Relaxed surfaces of CdBe3S4 (P21)

Miller indices refer to the conventional cell with roughly a = 14.5 Å, b = 5.9 Å, c = 6.2 Å, beta = 90.1°. A slab's termination, or an adsorbate's site, needn't be the most stable one. Unless it was free, the lattice is the bulk crystal's, which may come from another functional.

A (100) slab (12 Be, 4 Cd and 16 S atoms), relaxed in r2SCAN+rVV10:
32
Lattice="5.8793 0 0 0 6.2196 0 0 0 26.99" pbc="T T F"
S 5.014 6.087 7.188
S 2.566 3.65 7.273
Cd 0.152 3.898 7.542
Be 3.154 5.536 7.652
S 2.065 0.643 8.751
Be 5.816 0.537 8.988
Be 2.919 2.563 9.031
S 5.023 2.46 9.311
S 5.4 5.621 10.786
Cd 2.89 5.685 10.839
S 2.079 3.306 10.859
Be 5.839 3.497 10.944
Be 5.822 0.503 12.576
S 5.033 2.511 12.658
Be 2.858 2.561 12.674
S 2.048 0.623 12.877
S 4.987 5.566 14.113
Be 5.798 3.629 14.316
S 2.094 3.678 14.331
Be 2.882 5.687 14.414
Be 2.899 2.693 16.046
S 5.019 2.883 16.131
Cd 5.83 0.505 16.151
S 2.46 0.568 16.204
S 2.083 3.729 17.679
Be 5.858 3.627 17.959
Be 2.877 5.653 18.002
S 5.005 5.547 18.239
Be 0.214 0.653 19.338
Cd 3.092 2.292 19.448
S 5.506 2.54 19.717
S 2.074 0.102 19.802

A (100) slab (12 Be, 4 Cd and 16 S atoms), relaxed in r2SCAN+rVV10:
32
Lattice="5.8793 0 0 0 6.2196 0 0 0 27.5584" pbc="T T F"
S 4.992 5.594 7.062
S 2.082 3.688 7.426
Be 0.11 4.009 7.765
Be 3.137 5.38 7.822
Cd 5.841 0.495 9.134
Be 2.887 2.702 9.094
S 5.021 2.867 9.163
S 2.478 0.554 9.252
S 2.088 3.703 10.774
Be 5.857 3.628 10.951
Be 2.92 5.62 11.049
S 5.029 5.533 11.262
S 5.39 2.421 12.59
S 2.085 0.145 12.845
Cd 2.888 2.518 12.818
Be 5.865 0.402 12.854
Cd 5.828 3.642 14.741
Be 2.925 5.758 14.705
S 5.025 6.015 14.713
S 2.45 3.739 14.968
S 2.09 0.627 16.297
Be 5.859 0.54 16.509
Be 2.917 2.532 16.607
S 5.028 2.457 16.785
S 5.418 5.606 18.306
S 2.081 3.293 18.395
Cd 2.902 5.665 18.424
Be 5.826 3.458 18.464
Be 0.197 0.78 19.737
Be 3.05 2.151 19.794
S 5.022 2.472 20.132
S 2.053 0.566 20.496

A (10-1) slab (24 Be, 8 Cd and 32 S atoms), relaxed in r2SCAN+rVV10 with the first 25 atoms held:
64
Lattice="5.8793 0 0 0 15.6975 0 0 0 25.1979" pbc="T T F"
Be 2.925 5.987 10.601
S 5.034 6.297 10.624
S 2.5 3.898 10.899
Cd 5.873 3.944 10.856
S 5.411 0.13 11.308
Cd 2.904 15.582 11.323
S 2.471 13.115 11.586
Cd 5.844 13.361 11.571
Cd 2.934 9.302 12.037
S 5.44 9.347 11.995
S 2.094 6.948 12.27
Be 5.864 7.259 12.292
Be 2.934 3.203 12.906
Be 5.879 1.175 13.071
S 5.049 3.105 13.075
S 2.106 1.304 13.225
Be 2.946 12.58 13.552
Be 0.002 10.506 13.743
S 5.045 12.452 13.768
S 2.1 10.701 13.954
Be 2.899 6.342 14.123
S 5.073 6.406 14.112
S 2.133 4.387 14.497
Be 5.839 4.451 14.486
S 5.04 0.091 14.656
S 5.051 5.65 7.245
S 2.112 3.721 7.406
Be 0.137 3.96 7.733
Be 3.1 5.436 7.683
S 5.051 15.016 7.937
S 2.112 13.146 8.133
Be 3.074 14.901 8.278
S 5.075 8.854 8.442
Be 0.136 13.335 8.453
Be 5.76 6.934 8.738
S 2.121 6.868 8.801
S 5.045 2.583 8.879
Be 3.145 8.664 8.879
S 2.107 0.806 9.096
Be 2.932 2.76 9.069
Be 5.872 0.68 9.283
S 5.057 11.961 9.619
Be 2.94 12.114 9.742
S 2.116 10.161 9.777
Be 5.869 10.021 9.954
Be 2.943 0.337 14.91
S 2.118 14.034 14.887
Be 0.003 13.892 15.158
S 5.057 9.517 15.399
S 2.127 7.713 15.519
Be 2.939 9.662 15.625
Be 0.007 7.609 15.715
Cd 0.207 1.57 16.349
Be 2.866 3.488 16.385
S 5.032 3.83 16.367
S 2.609 1.412 16.658
Cd 3.173 12.828 16.806
Cd 0.242 11.089 17.015
S 5.518 13.49 17.182
Be 0.277 5.113 17.5
Cd 3.163 6.571 17.489
S 2.586 10.521 17.505
S 5.554 7.022 17.708
S 2.072 4.468 18.07

A (101) slab (24 Be, 8 Cd and 32 S atoms), relaxed in r2SCAN+rVV10 with the first 26 atoms held:
64
Lattice="5.8793 0 0 0 15.7211 0 0 0 25.3685" pbc="T T F"
S 2.094 12.391 10.58
S 5.046 0.678 10.871
Be 2.939 0.879 10.883
Cd 5.844 3.036 11.145
S 2.471 2.879 11.333
S 5.04 6.946 11.497
Be 2.942 7.233 11.5
Cd 5.873 9.3 11.794
S 2.5 9.3 11.857
S 5.073 13.358 12.239
Be 2.899 13.322 12.293
S 2.109 15.272 12.284
Be 5.873 15.328 12.471
S 2.105 5.879 12.897
Be 2.946 3.941 13.072
Be 0.006 5.949 13.139
S 5.045 4.01 13.314
Be 2.934 10.283 13.74
S 5.049 10.339 13.927
Be 5.839 12.288 13.918
S 2.133 12.252 13.972
Cd 2.934 0.589 14.417
S 5.44 0.589 14.354
Be 0.002 2.656 14.711
S 2.1 2.943 14.714
S 5.411 7.011 14.878
S 2.114 3.326 7.09
S 5.051 1.408 7.478
Be 3.082 1.706 7.738
Be 0.241 3.092 7.773
S 5.044 7.83 8.121
S 2.106 9.84 8.331
Be 3.088 8.105 8.54
S 5.563 13.814 8.604
Be 0.137 9.507 8.671
Cd 3.172 13.904 8.949
Be 5.836 0.127 8.963
S 2.098 0.424 8.985
S 5.415 4.495 9.104
Cd 2.897 4.337 9.247
Be 5.853 6.536 9.555
S 2.106 6.695 9.629
S 5.023 10.771 9.917
Be 2.907 10.524 10.141
Be 5.878 12.676 10.327
Cd 2.913 6.736 15.163
S 2.113 9.153 15.343
Be 5.843 9.007 15.395
S 5.065 13.19 15.644
Be 2.956 12.969 15.864
Be 5.85 15.074 16.071
S 2.089 14.845 16.292
S 5.029 3.192 16.594
Be 2.87 3.44 16.681
Cd 0.228 5.428 16.675
Be 3.226 10.039 16.822
Cd 0.225 11.535 17.223
S 2.593 5.425 17.271
S 5.043 9.32 17.292
Be 3.079 0.397 17.534
S 2.633 11.8 17.574
Be 0.152 1.781 17.67
S 5.044 0.05 17.873
S 2.099 2.064 18.086

A (001) slab (24 Be, 8 Cd and 32 S atoms), relaxed in r2SCAN+rVV10 with the first 32 atoms held:
64
Lattice="5.8793 0 0 0 14.4257 0 0 0 25.06" pbc="T T F"
S 5.04 2.488 10.279
S 5.034 6.601 10.338
Be 2.942 2.75 10.395
Be 2.925 6.307 10.44
Cd 2.934 9.919 10.445
S 5.44 9.944 10.388
Be 2.946 13.53 10.537
S 5.045 13.498 10.786
S 2.105 0.954 11.143
Be 0.006 0.922 11.392
S 2.5 4.507 11.541
Cd 5.873 4.532 11.484
Be 5.864 8.145 11.489
Be 0.002 11.702 11.534
S 2.094 7.851 11.591
S 2.1 11.964 11.65
S 5.411 1.209 13.41
S 5.046 11.417 13.444
Cd 2.904 0.99 13.52
Be 2.899 8.028 13.533
S 5.073 8.083 13.498
Be 2.939 11.597 13.535
Be 2.934 4.664 13.659
S 5.049 4.642 13.853
S 2.109 9.823 14.296
Be 5.873 9.8 14.49
Be 5.879 2.867 14.614
Be 5.839 6.436 14.616
Cd 5.844 13.474 14.629
S 2.106 3.047 14.704
S 2.133 6.381 14.651
S 2.471 13.255 14.739
S 5.567 1.22 6.996
S 5.1 11.425 7.139
S 5.091 8.073 7.332
S 5.063 4.634 7.503
Cd 3.212 1.021 7.555
Be 3.24 11.499 7.736
Be 3.169 8.081 7.799
Be 3.146 4.699 7.955
S 2.118 9.815 7.996
Be 5.821 9.813 8.219
Be 5.814 2.841 8.29
Cd 5.802 13.504 8.315
S 2.125 6.407 8.441
Be 5.753 6.409 8.358
S 2.095 3.042 8.467
S 2.454 13.237 8.477
S 5.048 2.482 16.537
S 5.036 6.625 16.578
S 5.424 10.014 16.59
Be 2.902 2.756 16.665
Be 2.873 6.316 16.722
Cd 2.881 9.952 16.76
Be 2.875 13.552 16.839
S 5.052 13.509 17.076
Be 0.204 0.849 17.183
Be 0.299 8.187 17.191
Be 0.31 11.821 17.316
Cd 0.255 4.554 17.412
S 2.142 0.977 17.499
S 2.64 4.509 17.782
S 2.103 7.871 17.887
S 2.142 11.984 17.988

A (201) slab (36 Be, 12 Cd and 48 S atoms), relaxed in r2SCAN+rVV10:
96
Lattice="5.8793 0 0 0 19.0676 0 0 0 28.9333" pbc="T T F"
S 2.065 17.597 7.057
S 5.532 15.151 7.604
Be 0.272 17.049 7.735
Cd 3.128 15.542 7.852
S 2.582 1.582 8.401
S 2.085 11.399 8.518
Cd 0.193 1.506 8.689
Be 2.849 18.612 8.71
S 5.022 9.409 8.851
Be 0.12 11.167 8.941
S 5.009 18.352 8.854
S 2.074 4.837 9.111
Be 3.07 9.797 9.208
Be 5.865 14.621 9.603
S 5.002 12.712 9.802
Be 2.852 3.049 9.852
Be 0.254 4.881 9.868
S 2.095 14.493 9.887
Be 2.88 12.578 10.058
S 5.001 3.194 10.157
Be 5.841 8.605 10.596
S 2.08 17.753 10.551
S 2.087 8.761 10.658
S 5.376 6.535 10.757
Be 5.844 17.831 10.753
Cd 2.863 6.36 10.895
Be 2.867 15.905 11.227
S 5.048 15.903 11.169
S 2.065 2.61 11.801
Be 5.852 2.337 11.934
Cd 5.833 11.894 12.048
S 2.463 11.907 12.069
S 5.402 0.27 12.231
Cd 2.895 0.297 12.279
S 5.01 9.532 12.333
Be 2.91 9.812 12.306
Cd 5.804 5.739 13.132
S 2.098 15.364 13.146
Be 5.804 15.391 13.093
S 2.436 5.642 13.322
S 5.003 3.392 13.532
Be 2.889 3.589 13.467
Be 2.894 13.415 13.55
S 5.007 13.542 13.727
S 2.064 8.966 14.028
Be 5.841 9.115 14.219
Be 5.832 18.702 14.247
S 5 16.794 14.432
S 2.06 18.542 14.502
Be 2.901 7.154 14.714
Be 2.892 16.634 14.686
S 5.003 7.303 14.905
S 2.067 2.727 15.206
Be 5.834 2.854 15.383
S 2.063 12.877 15.401
Be 5.829 12.68 15.466
S 5.376 10.627 15.611
Be 2.864 0.878 15.841
S 5.038 0.905 15.787
Cd 2.864 10.53 15.801
Be 5.85 6.457 16.627
S 2.071 6.736 16.6
S 2.462 15.999 16.702
Cd 5.835 15.971 16.654
Cd 2.893 4.375 16.885
S 5.403 4.361 16.864
Be 2.912 13.932 16.999
S 5.004 13.659 17.133
Be 5.807 0.364 17.706
S 2.108 0.366 17.764
Cd 5.803 9.908 18.038
S 2.437 9.733 18.177
Be 2.904 17.505 18.18
S 5.027 7.507 18.276
Be 2.901 7.664 18.338
S 5.02 17.583 18.382
S 2.061 13.075 18.776
Be 5.819 3.691 18.875
S 5.035 1.775 19.046
S 2.063 3.557 19.131
Be 3.194 11.388 19.065
Be 5.791 13.22 19.082
Be 2.925 1.648 19.33
Be 0.131 6.471 19.726
S 5.014 11.432 19.822
Be 3.06 5.102 19.993
S 2.082 6.86 20.082
S 2.07 16.985 20.08
Cd 3.132 14.762 20.244
Be 5.789 16.724 20.223
S 5.025 4.87 20.415
S 5.521 14.687 20.532
Cd 0.188 0.727 21.082
Be 3.212 18.287 21.198
S 2.592 1.117 21.33
S 5.005 17.739 21.876

A (20-1) slab (36 Be, 12 Cd and 48 S atoms), relaxed in r2SCAN+rVV10 with the first 32 atoms held:
96
Lattice="5.8793 0 0 0 19.0287 0 0 0 27.8104" pbc="T T F"
S 2.471 11.61 11.905
Cd 5.844 11.848 11.965
S 2.133 2.409 12.06
Be 5.839 2.474 12.069
Be 2.899 4.387 12.29
S 5.073 4.451 12.299
Cd 2.904 14.041 12.395
S 5.411 14.28 12.455
Be 0.002 8.473 13.179
S 2.5 17.997 13.196
Cd 5.873 18.053 13.169
S 2.1 8.596 13.438
Be 2.925 1.05 13.54
Be 2.946 10.509 13.62
S 5.034 1.339 13.655
S 5.045 10.321 13.787
S 2.109 5.246 14.041
Be 5.873 5.102 14.173
S 5.046 7.009 14.439
Be 5.879 14.747 14.45
Be 2.939 7.086 14.625
S 2.106 14.824 14.636
Be 2.934 16.732 14.902
S 5.049 16.587 15.034
S 2.105 11.512 15.287
S 2.094 1.466 15.42
Be 5.864 1.755 15.535
Be 0.006 11.325 15.455
S 5.04 13.238 15.636
Cd 2.934 3.78 15.905
S 5.44 3.836 15.878
Be 2.942 13.36 15.895
S 2.609 15.694 7.002
S 2.119 6.402 7.428
Cd 0.284 16.222 7.573
S 5.534 18.62 7.589
S 5.065 8.421 7.657
Be 0.175 6.696 7.872
Cd 3.193 17.919 7.894
Be 3.103 8.066 8.019
S 2.631 2.965 8.417
S 2.136 12.68 8.59
Cd 0.237 3.068 8.697
Be 2.895 5.014 8.828
Be 2.912 14.605 8.772
S 5.04 5.288 8.937
Be 0.194 12.714 8.94
S 5.061 14.479 9.025
S 2.126 9.353 9.279
Be 0.006 9.169 9.426
Be 0.005 18.818 9.644
S 5.062 11.112 9.673
Be 2.939 11.237 9.837
S 2.115 18.897 9.912
Be 2.935 1.807 10.148
S 5.043 1.589 10.348
S 2.114 15.576 10.557
S 2.106 5.522 10.732
Be 5.875 5.796 10.836
Be 0.011 15.416 10.76
S 5.043 17.321 10.9
Cd 2.922 7.862 11.185
S 5.443 7.896 11.164
Be 2.933 17.425 11.181
S 2.472 7.528 16.642
Cd 5.836 7.79 16.67
S 2.133 17.376 16.776
Be 5.833 17.456 16.761
Be 2.912 0.326 16.985
S 5.081 0.405 17.013
Cd 2.89 9.965 17.095
S 5.411 10.222 17.19
S 2.5 13.926 17.879
Be -0.001 4.366 17.965
Cd 5.854 13.91 17.964
S 2.116 4.513 18.196
Be 2.896 16.025 18.312
S 5.038 16.29 18.345
Be 2.951 6.433 18.41
S 5.062 6.253 18.53
S 2.137 1.187 18.765
Be 5.852 1.12 18.924
Be 3.151 2.934 18.901
Be 3.218 12.473 19.172
S 5.087 3.003 19.299
Be 5.818 10.704 19.261
S 2.109 10.77 19.429
Be 0.142 7.547 19.785
Be 0.274 17.15 19.827
S 5.062 12.538 19.859
S 2.12 7.34 20.09
Be 3.094 9.094 20.102
S 2.074 16.356 20.194
Cd 3.217 18.509 20.27
S 5.062 9.171 20.464
S 5.587 18.905 20.616

A (401) slab (48 Be, 16 Cd and 64 S atoms), relaxed in r2SCAN+rVV10:
128
Lattice="5.8793 0 0 0 28.7839 0 0 0 25.2147" pbc="T T F"
S 2.101 22.069 7.007
S 2.093 26.391 7.001
S 2.078 15.382 7.137
S 2.103 11.264 7.332
S 2.588 18.718 7.43
S 2.564 1.014 7.47
S 2.11 4.588 7.538
S 2.104 8.015 7.715
Cd 0.195 18.731 7.714
Be 0.285 22.341 7.7
Be 0.274 26.073 7.666
Cd 0.17 0.927 7.762
Be 0.298 15.119 7.931
Be 0.184 4.656 7.966
Be 0.283 11.456 8.036
Cd 2.814 24.231 8.033
S 5.362 24.207 7.953
Be 0.164 8.094 8.05
S 4.995 6.362 8.24
Be 2.863 20.607 8.282
Be 2.846 27.862 8.283
Cd 2.871 13.374 8.37
Be 2.849 16.865 8.374
Be 2.846 2.862 8.468
Be 2.83 6.275 8.548
S 5.402 13.317 8.539
S 5.017 20.839 8.507
S 5 27.568 8.462
S 5.007 3.028 8.584
Be 2.786 9.764 8.576
S 5.05 9.806 8.618
S 5.012 16.668 8.588
S 2.068 20.817 10.26
S 2.064 27.556 10.268
S 2.062 2.925 10.444
S 2.081 16.651 10.382
Be 5.846 27.738 10.425
Be 5.842 2.749 10.524
Be 5.856 20.597 10.47
Cd 5.801 24.182 10.496
S 2.103 9.902 10.644
Be 5.852 16.813 10.551
S 2.437 24.176 10.626
S 2.456 6.311 10.711
Cd 5.826 6.264 10.689
Be 5.821 9.917 10.651
Be 5.853 13.409 10.657
S 2.086 13.345 10.832
S 5.357 0.832 11.232
S 5.009 11.673 11.437
S 5.407 18.732 11.422
Cd 2.906 18.769 11.412
Cd 2.849 0.808 11.491
Be 2.886 22.306 11.488
Be 2.883 26.04 11.48
Be 2.883 4.434 11.638
Be 2.883 8.195 11.645
Be 2.863 15.122 11.613
S 5.044 15.139 11.605
S 4.998 22.115 11.636
S 4.99 26.245 11.642
Be 2.891 11.613 11.672
S 4.987 4.185 11.801
S 5.004 8.351 11.789
S 2.064 22.068 13.426
S 2.047 26.234 13.413
Be 5.83 18.806 13.543
S 2.05 4.174 13.572
S 2.058 8.304 13.579
S 2.105 15.28 13.61
Be 5.803 15.298 13.601
Be 5.822 22.224 13.57
Be 5.823 25.985 13.577
Cd 5.789 0.828 13.724
Be 5.823 4.379 13.734
Be 5.825 8.113 13.727
Cd 5.845 11.65 13.802
S 2.468 11.687 13.793
S 2.069 18.746 13.777
S 2.418 0.804 13.983
S 5.026 17.074 14.383
S 5.395 24.108 14.504
Cd 2.886 24.155 14.526
S 5.376 6.243 14.588
Be 2.914 17.011 14.558
Be 2.881 20.502 14.564
S 5.043 20.517 14.57
Cd 2.862 6.237 14.719
Be 2.916 9.822 14.745
Be 2.912 13.606 14.663
Be 2.903 27.67 14.69
Be 2.906 2.681 14.79
S 5.02 13.768 14.833
S 5.002 27.494 14.77
S 5.004 2.863 14.947
S 5.007 9.602 14.955
S 2.072 13.751 16.627
S 2.111 20.613 16.596
Be 5.726 20.655 16.639
S 2.067 27.391 16.631
S 2.077 9.581 16.707
S 2.462 17.102 16.676
Be 5.77 24.144 16.667
Be 5.786 27.557 16.746
S 2.06 2.851 16.753
Be 5.789 13.554 16.841
Cd 5.811 17.046 16.845
Be 5.786 2.557 16.932
Be 5.803 9.812 16.932
S 2.056 24.057 16.974
Cd 5.754 6.188 17.181
Be 3.222 18.963 17.179
Be 3.103 22.325 17.164
Be 3.123 25.763 17.249
S 2.423 6.212 17.262
Be 3.237 15.3 17.284
Cd 3.11 0.708 17.453
Be 3.213 4.346 17.548
Be 3.225 8.078 17.515
Cd 3.135 11.688 17.5
S 5.043 22.405 17.499
S 5.504 0.621 17.745
S 5.049 25.831 17.677
S 5.528 11.701 17.785
S 5.043 19.155 17.883
S 5.018 15.038 18.077
S 5.033 4.028 18.213
S 5.041 8.35 18.208

A (40-1) slab (48 Be, 16 Cd and 64 S atoms), relaxed in r2SCAN+rVV10:
128
Lattice="5.8793 0 0 0 28.7323 0 0 0 25.286" pbc="T T F"
S 2.601 1.523 6.944
S 2.112 23.461 7.101
S 2.122 5.815 7.151
S 2.077 19.403 7.25
S 2.609 12.571 7.492
S 2.103 26.864 7.525
Cd 0.254 1.699 7.557
S 2.104 9.162 7.628
S 2.076 16.064 7.682
Be 0.271 5.673 7.767
Be 0.281 23.29 7.781
Cd 0.239 12.63 7.855
Be 0.169 26.753 7.864
Be 0.178 9.056 8.028
Be 0.273 19.619 8.01
S 5.027 24.988 8.037
S 5.014 7.322 8.098
Cd 2.848 3.688 8.21
Be 0.167 16.221 8.18
Be 2.848 25.041 8.217
Be 2.845 7.352 8.344
Be 2.869 28.663 8.271
Cd 2.863 21.47 8.381
S 5.369 3.921 8.46
Be 2.77 17.871 8.461
S 5.013 28.408 8.481
Be 2.854 10.817 8.636
Be 2.841 14.339 8.59
S 5.035 17.957 8.58
S 5.405 21.502 8.555
S 5.012 10.623 8.791
S 4.982 14.607 8.81
S 2.065 0.338 10.25
S 2.441 24.841 10.318
Be 5.853 0.096 10.408
Be 5.856 3.677 10.529
S 2.46 7.192 10.497
S 2.05 14.124 10.548
S 2.077 18.135 10.475
Cd 5.807 25.035 10.502
Cd 5.832 7.254 10.55
Be 5.851 17.957 10.614
S 2.082 3.695 10.678
S 2.088 10.78 10.69
Be 5.864 21.438 10.685
Be 5.806 10.844 10.757
Be 5.83 14.364 10.757
S 2.086 21.489 10.858
S 5.001 1.86 11.144
Be 2.892 1.903 11.404
S 5.012 19.678 11.434
Cd 2.85 27.031 11.463
Be 2.885 5.399 11.611
Be 2.865 8.996 11.569
Be 2.845 12.531 11.633
Be 2.895 19.702 11.581
Be 2.902 23.259 11.614
S 5.005 5.205 11.699
S 5.025 12.603 11.676
S 5.361 27.218 11.654
S 4.976 9.232 11.806
Cd 2.884 16.143 11.758
S 5.394 16.203 11.773
S 5.008 23.032 11.759
S 2.455 1.771 13.513
Cd 5.824 1.832 13.528
S 2.037 8.743 13.48
S 2.069 23.675 13.527
S 2.086 5.372 13.61
S 2.066 12.769 13.587
S 2.422 19.489 13.632
Be 5.785 5.444 13.653
Be 5.805 8.979 13.716
Be 5.824 12.576 13.675
Be 5.841 23.448 13.672
Be 5.835 27.005 13.705
Cd 5.79 19.676 13.823
Be 5.832 16.072 13.882
S 2.073 27.029 13.852
S 2.061 16.115 14.142
S 5.025 25.218 14.428
Be 2.891 3.61 14.529
Be 2.866 7.131 14.529
S 5.028 7.195 14.596
S 5.022 14.28 14.608
Be 2.925 25.269 14.601
Be 2.911 0.018 14.672
S 4.99 3.85 14.738
Cd 2.893 10.72 14.736
S 5.399 10.783 14.789
Be 2.916 14.297 14.757
Cd 2.867 21.672 14.784
S 5.017 28.572 14.811
Be 2.913 17.879 14.878
S 5.005 17.637 15.036
S 5.38 21.866 14.968
S 2.042 3.367 16.476
S 2.072 7.352 16.495
Be 5.794 7.157 16.65
S 2.096 0.017 16.706
Be 5.781 3.636 16.696
S 2.466 25.205 16.731
Be 5.709 0.104 16.825
S 2.43 14.054 16.826
S 2.073 18.299 16.805
Be 5.785 10.622 16.942
Cd 5.803 25.237 16.905
Be 5.809 18.044 17.015
Be 3.106 1.753 17.106
Cd 5.788 14.286 17.076
Be 5.788 21.666 17.069
S 2.074 10.652 17.188
S 2.088 21.719 17.249
Be 3.118 8.919 17.258
Be 3.213 27.088 17.276
Cd 3.178 5.345 17.431
Be 3.108 19.954 17.422
Be 3.211 12.302 17.519
Be 3.221 23.417 17.505
S 5.015 1.911 17.604
S 5.044 8.813 17.658
Cd 3.194 16.275 17.729
S 5.549 5.404 17.794
S 5.043 19.843 17.761
S 5.017 27.304 18.036
S 5.062 12.16 18.135
S 5.051 23.246 18.185
S 5.54 16.452 18.342

A (10-1) slab (48 Be, 16 Cd and 64 S atoms), relaxed in r2SCAN+rVV10:
128
Lattice="5.8793 0 0 0 31.3951 0 0 0 26.0892" pbc="T T F"
S 5.493 18.396 6.956
S 2.541 15.418 7.322
Cd 3.171 17.807 7.476
Cd 0.206 16.115 7.701
S 5.538 27.413 7.877
S 5.51 11.791 7.953
S 2.06 24.926 8.102
S 2.053 9.321 8.154
Cd 3.138 27.119 8.218
Cd 3.092 11.538 8.294
Be 0.236 25.611 8.609
Be 0.224 9.981 8.666
S 4.997 5.7 8.823
Be 5.783 19.375 8.791
S 5.006 21.322 8.804
S 2.073 3.762 8.901
S 2.061 19.432 9.044
Be 0.097 3.991 9.244
Be 3.032 5.484 9.263
Be 2.91 15.032 9.342
Be 3.08 21.172 9.267
S 5.045 30.614 9.385
S 5.021 14.901 9.618
Be 5.816 28.665 9.558
Be 5.855 12.932 9.677
S 2.088 28.832 9.763
Be 3.102 30.598 9.758
S 2.079 13.171 9.917
Be 2.827 8.829 10.022
Be 2.833 24.468 9.979
S 5.042 24.536 10.049
S 5.036 8.902 10.107
S 5.018 2.56 10.34
Be 5.767 6.913 10.337
Be 5.764 22.534 10.31
S 2.083 22.512 10.449
S 2.088 0.785 10.545
Be 2.905 2.756 10.528
S 2.081 6.868 10.451
S 4.993 18.242 10.469
Be 5.846 0.621 10.7
S 2.061 16.474 10.71
Be 2.891 18.413 10.732
Be 5.827 16.355 10.94
S 5.011 27.665 11.281
S 5.003 11.982 11.386
S 2.072 25.835 11.434
Be 2.903 27.768 11.425
S 2.066 10.168 11.507
Be 2.892 12.11 11.554
Be 5.826 25.762 11.63
Be 5.825 10.077 11.728
Be 2.883 5.994 12.238
S 4.995 6.282 12.204
S 4.991 21.971 12.201
Be 2.886 21.684 12.259
S 2.46 3.879 12.38
Cd 5.82 3.902 12.368
Cd 5.818 19.613 12.412
S 2.45 19.583 12.475
S 5.371 0.145 12.738
Cd 2.864 31.285 12.798
Cd 2.844 15.542 12.912
S 5.354 15.818 12.915
S 2.414 28.822 13.175
Cd 5.783 29.098 13.178
Cd 5.803 13.355 13.291
S 2.432 13.1 13.351
S 5.39 25.057 13.615
Cd 2.881 9.343 13.722
S 5.4 9.367 13.709
Cd 2.879 25.028 13.678
Be 5.826 22.957 13.83
S 2.055 6.964 13.885
Be 5.823 7.251 13.851
S 2.051 22.669 13.888
Be 2.886 3.168 14.362
Be 5.832 1.135 14.535
Be 2.887 18.878 14.459
S 5.006 3.077 14.582
S 2.064 1.263 14.703
Be 5.843 16.872 14.664
S 5.011 18.806 14.656
S 2.072 16.975 14.808
Be 2.887 28.285 15.15
Be 2.907 12.624 15.39
Be 5.831 26.227 15.357
S 5.001 28.166 15.379
S 5.028 12.46 15.544
S 5.021 6.377 15.639
Be 5.845 10.49 15.561
S 5.022 22.128 15.64
S 2.053 26.398 15.62
S 2.079 10.685 15.749
Be 2.827 6.332 15.752
Be 2.824 22.107 15.779
S 2.096 4.343 15.982
S 2.102 20.104 16.04
Be 5.766 4.416 16.067
Be 5.772 20.172 16.11
S 5.019 0.074 16.172
Be 0.162 14.042 16.331
S 5.027 15.808 16.326
Be 2.915 0.313 16.412
Be 2.876 15.975 16.531
S 2.082 29.739 16.471
S 2.105 14.026 16.704
Be 5.85 29.608 16.747
Be 0.093 7.761 16.826
Be 3.037 9.254 16.846
Be 0.141 23.468 16.822
S 5 25.209 17.045
S 5.012 9.483 17.188
S 2.058 7.545 17.266
S 2.066 23.318 17.286
Be 2.843 25.265 17.298
Be 3.164 3.264 17.423
Be 3.176 19.029 17.48
Cd 0.152 1.707 17.795
S 4.993 3.924 17.936
Cd 0.199 17.521 17.871
S 5 19.714 17.987
S 2.57 1.454 18.136
S 2.599 17.227 18.213
Cd 3.146 28.525 18.388
Cd 0.231 26.833 18.614
S 5.48 29.222 18.767
S 2.553 26.244 19.134
